Relaxed structures from a DFT study of the reaction GeH4(g) → GeH3* + H* (dissociative adsorption) at the two atoms of one dimer (bare Si and bare Si) on clean Si(001)-2×1, with one Ge atom just under the site

They can include metastable forms and reference structures, such as a clean host or a free molecule. Learned potentials proposed many of the starting structures, and made any amorphous part.

A slab (Ge2H36Si111), relaxed in r2SCAN+rVV10 with the first 64 atoms held:
149
Lattice="15.3748 0 0 0 15.3748 0 0 0 25" pbc="T T F"
H 1.922 0.789 6
H 5.766 0.789 6
H 9.609 0.789 6
H 13.453 0.789 6
H 1.922 3.055 6
H 5.766 3.055 6
H 9.609 3.055 6
H 13.453 3.055 6
H 1.922 4.633 6
H 5.766 4.633 6
H 9.609 4.633 6
H 13.453 4.633 6
H 1.922 6.899 6
H 5.766 6.899 6
H 9.609 6.899 6
H 13.453 6.899 6
H 1.922 8.476 6
H 5.766 8.476 6
H 9.609 8.476 6
H 13.453 8.476 6
H 1.922 10.742 6
H 5.766 10.742 6
H 9.609 10.742 6
H 13.453 10.742 6
H 1.922 12.32 6
H 5.766 12.32 6
H 9.609 12.32 6
H 13.453 12.32 6
H 1.922 14.586 6
H 5.766 14.586 6
H 9.609 14.586 6
H 13.453 14.586 6
Si 1.922 1.922 6.968
Si 5.766 1.922 6.968
Si 9.609 1.922 6.968
Si 13.453 1.922 6.968
Si 1.922 5.766 6.968
Si 5.766 5.766 6.968
Si 9.609 5.766 6.968
Si 13.453 5.766 6.968
Si 1.922 9.609 6.968
Si 5.766 9.609 6.968
Si 9.609 9.609 6.968
Si 13.453 9.609 6.968
Si 1.922 13.453 6.968
Si 5.766 13.453 6.968
Si 9.609 13.453 6.968
Si 13.453 13.453 6.968
Si 0 1.922 8.327
Si 3.844 1.922 8.327
Si 7.687 1.922 8.327
Si 11.531 1.922 8.327
Si 0 5.766 8.327
Si 3.844 5.766 8.327
Si 7.687 5.766 8.327
Si 11.531 5.766 8.327
Si 0 9.609 8.327
Si 3.844 9.609 8.327
Si 7.687 9.609 8.327
Si 11.531 9.609 8.327
Si 0 13.453 8.327
Si 3.844 13.453 8.327
Si 7.687 13.453 8.327
Si 11.531 13.453 8.327
Si 3.862 0 9.686
Si 7.627 0 9.683
Si 11.549 0 9.685
Si 15.311 0 9.682
Si 3.904 3.842 9.68
Si 7.672 3.842 9.684
Si 11.591 3.844 9.686
Si 15.353 3.844 9.687
Si 3.859 7.689 9.683
Si 7.624 7.687 9.68
Si 11.546 7.688 9.684
Si 15.309 7.688 9.68
Si 3.91 11.531 9.682
Si 7.674 11.533 9.683
Si 11.594 11.53 9.685
Si 15.358 11.531 9.687
Si 1.891 0 10.941
Si 9.583 0 10.943
Si 1.95 3.843 10.94
Si 9.635 3.844 10.947
Si 1.889 7.688 10.937
Si 9.577 7.686 10.939
Si 1.955 11.53 10.942
Si 9.638 11.529 10.944
Si 5.74 0 11.143
Si 13.426 0 11.142
Si 5.792 3.837 11.133
Si 13.477 3.847 11.148
Si 5.735 7.69 11.137
Si 13.425 7.688 11.14
Si 5.799 11.531 11.138
Si 13.482 11.531 11.145
Si 1.924 1.922 12.268
Si 9.614 1.92 12.272
Si 1.913 5.768 12.265
Si 9.618 5.766 12.26
Si 1.927 9.606 12.269
Si 9.61 9.607 12.263
Si 1.926 13.453 12.269
Si 9.614 13.453 12.27
Si 5.743 5.76 12.525
Si 5.784 9.611 12.547
Si 5.773 13.451 12.548
Si 5.773 1.923 12.552
Si 13.453 1.92 12.553
Si 13.444 5.773 12.558
Si 13.452 9.607 12.552
Si 13.454 13.455 12.553
Si 0.108 1.812 13.804
Si 7.8 1.809 13.807
Si 3.743 2.03 13.801
Si 11.429 2.031 13.812
Si 3.735 5.65 13.789
Si 11.4 5.684 13.785
Si 0.103 5.873 13.804
Ge 7.769 5.887 13.84
Si 0.11 9.502 13.803
Si 7.807 9.498 13.81
Si 3.755 9.723 13.794
Si 11.408 9.702 13.778
Si 3.746 13.346 13.801
Si 11.428 13.349 13.809
Si 0.109 13.56 13.805
Si 7.799 13.557 13.804
Si 2.864 0 14.537
Si 10.536 0.002 14.543
Si 0.992 3.842 14.534
Si 2.89 7.69 14.522
Si 0.997 11.532 14.535
Si 8.687 11.527 14.523
Si 8.693 3.829 14.552
Si 10.603 7.701 14.712
Si 10.909 11.517 15.245
Si 0.641 -0.001 15.261
Si 3.215 3.845 15.258
Si 10.921 3.861 15.252
Si 0.672 7.688 15.251
Si 3.222 11.53 15.257
Si 8.312 15.369 15.263
Si 8.281 7.732 15.362
H 13.302 6.419 16.398
H 11.18 7.699 16.386
H 13.304 8.977 16.4
Ge 12.705 7.698 16.94
H 12.503 7.697 18.446
